Relaxed structures: Fm-3m ZrN(100) on Fm-3m LiI(100)

8 cells of ZrN(100) on 5 of LiI(100), with [010] along [01-3]; the film is strained by +3.0% and +3.0% in the plane and −0.9% along its normal. The learned potential PET-MAD placed the film on the substrate, for up to three pairs of terminations. DFT then relaxed up to 6 Å on each side of the interface, with the rest of the substrate held and the rest of the film rigid, and the same atoms of each slab alone.

The interface (35 I, 35 Li, 48 N and 48 Zr atoms), relaxed in r2SCAN+rVV10:
166
Lattice="4.2215 8.443 0 -8.443 4.2215 0 0 0 46.08" pbc="T T F"
I -2.106 2.107 6.7
I -6.327 6.328 6.7
I -2.106 6.328 6.7
I 2.116 6.328 6.7
I -2.106 10.55 6.7
Li -8.438 4.223 6.966
Li -4.216 4.223 6.966
Li 0.005 4.223 6.966
Li -4.216 8.444 6.966
Li 0.005 8.444 6.966
Li -2.097 2.118 9.629
Li -6.319 6.339 9.629
Li -2.097 6.339 9.629
Li 2.124 6.339 9.629
Li -2.097 10.561 9.629
I -8.44 4.219 9.76
I -4.218 4.219 9.76
I 0.003 4.219 9.76
I -4.218 8.441 9.76
I 0.003 8.441 9.76
Li 0 0 12.679
I -2.111 2.111 12.679
Li -4.221 4.221 12.679
Li 0 4.221 12.679
I -6.332 6.332 12.679
I -2.111 6.332 12.679
I 2.111 6.332 12.679
Li -4.221 8.443 12.679
Li 0 8.443 12.679
I -2.111 10.554 12.679
I 0 0 15.664
Li -2.111 2.111 15.664
I -4.221 4.221 15.664
I 0 4.221 15.664
Li -6.332 6.332 15.664
Li -2.111 6.332 15.664
Li 2.111 6.332 15.664
I -4.221 8.443 15.664
I 0 8.443 15.664
Li -2.111 10.554 15.664
Li 0 0 18.649
I -2.111 2.111 18.649
Li -4.221 4.221 18.649
Li 0 4.221 18.649
I -6.332 6.332 18.649
I -2.111 6.332 18.649
I 2.111 6.332 18.649
Li -4.221 8.443 18.649
Li 0 8.443 18.649
I -2.111 10.554 18.649
I -4.224 4.228 21.63
I -0.008 4.23 21.644
Li -2.047 6.398 21.641
I 4.21 8.444 21.631
I -4.235 8.452 21.647
I -0.01 8.458 21.622
Li -2.088 10.479 21.643
Li -2.193 2.088 21.676
Li -6.327 6.337 21.66
Li 2.044 6.41 21.675
Li -4.337 4.086 24.43
Li 0.053 4.38 24.45
Li 4.003 8.523 24.406
Li -4.136 8.336 24.485
I -6.311 6.297 24.584
I -2.179 2.223 24.753
I -2.049 6.319 24.767
I 2.107 6.411 24.774
I -2.223 10.486 24.755
Li -0.259 8.5 25.795
N -0.255 8.533 27.81
N 0.779 5.348 27.949
N -3.454 7.486 27.938
N -1.298 1.132 27.967
Zr -3.365 2.253 28.015
N -5.533 3.284 27.958
N -2.377 4.31 27.959
N -6.601 6.426 27.987
Zr -1.366 6.361 28.001
Zr 1.912 7.428 28.012
Zr -2.424 9.652 28.006
N -4.475 10.648 27.962
Zr -0.242 3.229 28.069
Zr -7.63 4.346 28.075
Zr -4.528 5.389 28.061
Zr -5.567 8.507 28.059
N -3.425 2.202 30.14
N -1.324 6.423 30.139
N 1.849 7.474 30.141
N -2.372 9.595 30.139
Zr -1.362 1.121 30.242
Zr -5.512 3.213 30.237
N -0.258 3.253 30.159
N -7.647 4.319 30.162
Zr -2.377 4.321 30.238
N -4.491 5.373 30.155
Zr 0.764 5.408 30.234
Zr -3.386 7.508 30.229
N -5.545 8.529 30.153
Zr -0.266 8.529 30.186
Zr -4.482 10.637 30.24
Zr -6.593 6.432 30.266
N -1.319 1.147 32.454
Zr -3.43 2.203 32.454
N -5.54 3.258 32.454
Zr -0.264 3.258 32.454
Zr -7.651 4.313 32.454
N -2.374 4.313 32.454
Zr -4.485 5.369 32.454
N 0.792 5.369 32.454
N -6.596 6.424 32.454
Zr -1.319 6.424 32.454
N -3.43 7.479 32.454
Zr 1.847 7.479 32.454
Zr -5.54 8.535 32.454
N -0.264 8.535 32.454
Zr -2.374 9.59 32.454
N -4.485 10.646 32.454
Zr -1.319 1.147 34.725
N -3.43 2.203 34.725
Zr -5.54 3.258 34.725
N -0.264 3.258 34.725
N -7.651 4.313 34.725
Zr -2.374 4.313 34.725
N -4.485 5.369 34.725
Zr 0.792 5.369 34.725
Zr -6.596 6.424 34.725
N -1.319 6.424 34.725
Zr -3.43 7.479 34.725
N 1.847 7.479 34.725
N -5.54 8.535 34.725
Zr -0.264 8.535 34.725
N -2.374 9.59 34.725
Zr -4.485 10.646 34.725
N -1.318 1.147 37.017
Zr -3.429 2.202 36.981
N -5.539 3.258 37.017
Zr -0.263 3.258 36.981
Zr -7.651 4.313 36.981
N -2.373 4.313 37.017
Zr -4.484 5.368 36.981
N 0.793 5.369 37.017
N -6.595 6.424 37.017
Zr -1.318 6.424 36.981
N -3.429 7.479 37.017
Zr 1.848 7.479 36.981
Zr -5.54 8.534 36.981
N -0.263 8.535 37.017
Zr -2.374 9.59 36.981
N -4.484 10.645 37.017
Zr -1.318 1.148 39.144
Zr -5.539 3.259 39.144
Zr -2.373 4.314 39.144
Zr 0.793 5.369 39.144
Zr -6.595 6.425 39.144
Zr -3.429 7.48 39.144
Zr -0.262 8.535 39.144
Zr -4.484 10.646 39.144
N -3.426 2.204 39.316
N -0.26 3.259 39.316
N -7.647 4.315 39.316
N -4.481 5.37 39.316
N -1.315 6.425 39.316
N 1.851 7.481 39.316
N -5.537 8.536 39.316
N -2.371 9.591 39.316

The strained slab of Fm-3m ZrN(100) alone (48 N and 48 Zr atoms), relaxed in r2SCAN+rVV10:
96
Lattice="4.2215 8.443 0 -8.443 4.2215 0 0 0 25.6" pbc="T T F"
N -1.319 1.149 7.139
N -5.54 3.26 7.139
N -2.374 4.315 7.139
N 0.792 5.371 7.139
N -6.596 6.426 7.138
N -3.429 7.481 7.139
N -0.264 8.537 7.139
N -4.485 10.648 7.139
Zr -3.429 2.205 7.263
Zr -0.263 3.26 7.263
Zr -7.652 4.316 7.263
Zr -4.486 5.37 7.263
Zr -1.32 6.426 7.263
Zr 1.847 7.481 7.263
Zr -5.54 8.536 7.263
Zr -2.374 9.593 7.263
N -3.429 2.205 9.356
N -0.263 3.26 9.356
N -7.651 4.316 9.356
N -4.485 5.371 9.356
N -1.319 6.426 9.356
N 1.848 7.481 9.356
N -5.54 8.537 9.356
N -2.374 9.592 9.356
Zr -1.32 1.149 9.455
Zr -5.54 3.26 9.455
Zr -2.374 4.315 9.455
Zr 0.792 5.372 9.455
Zr -6.595 6.426 9.455
Zr -3.429 7.482 9.455
Zr -0.263 8.537 9.455
Zr -4.485 10.647 9.455
N -1.319 1.149 11.666
Zr -3.43 2.205 11.666
N -5.54 3.26 11.666
Zr -0.263 3.26 11.666
Zr -7.651 4.315 11.666
N -2.374 4.315 11.666
Zr -4.485 5.371 11.666
N 0.792 5.371 11.666
N -6.596 6.426 11.666
Zr -1.319 6.426 11.666
N -3.43 7.482 11.666
Zr 1.847 7.482 11.666
Zr -5.54 8.537 11.666
N -0.263 8.537 11.666
Zr -2.374 9.592 11.666
N -4.485 10.648 11.666
Zr -1.319 1.149 13.936
N -3.43 2.205 13.936
Zr -5.54 3.26 13.936
N -0.263 3.26 13.936
N -7.651 4.315 13.936
Zr -2.374 4.315 13.936
N -4.485 5.371 13.936
Zr 0.792 5.371 13.936
Zr -6.596 6.426 13.936
N -1.319 6.426 13.936
Zr -3.43 7.482 13.936
N 1.847 7.482 13.936
N -5.54 8.537 13.936
Zr -0.263 8.537 13.936
N -2.374 9.592 13.936
Zr -4.485 10.648 13.936
N -1.318 1.149 16.229
Zr -3.429 2.204 16.192
N -5.539 3.26 16.229
Zr -0.263 3.26 16.192
Zr -7.65 4.315 16.192
N -2.373 4.315 16.229
Zr -4.484 5.371 16.192
N 0.793 5.371 16.229
N -6.595 6.426 16.229
Zr -1.318 6.426 16.192
N -3.428 7.481 16.229
Zr 1.848 7.481 16.192
Zr -5.54 8.537 16.192
N -0.262 8.537 16.229
Zr -2.373 9.592 16.192
N -4.484 10.648 16.229
Zr -1.317 1.15 18.355
Zr -5.539 3.261 18.355
Zr -2.373 4.316 18.355
Zr 0.793 5.372 18.355
Zr -6.594 6.427 18.355
Zr -3.428 7.482 18.355
Zr -0.262 8.538 18.355
Zr -4.484 10.648 18.355
N -3.426 2.206 18.527
N -0.26 3.261 18.527
N -7.647 4.317 18.527
N -4.481 5.372 18.527
N -1.315 6.428 18.527
N 1.851 7.483 18.527
N -5.537 8.538 18.527
N -2.37 9.594 18.527
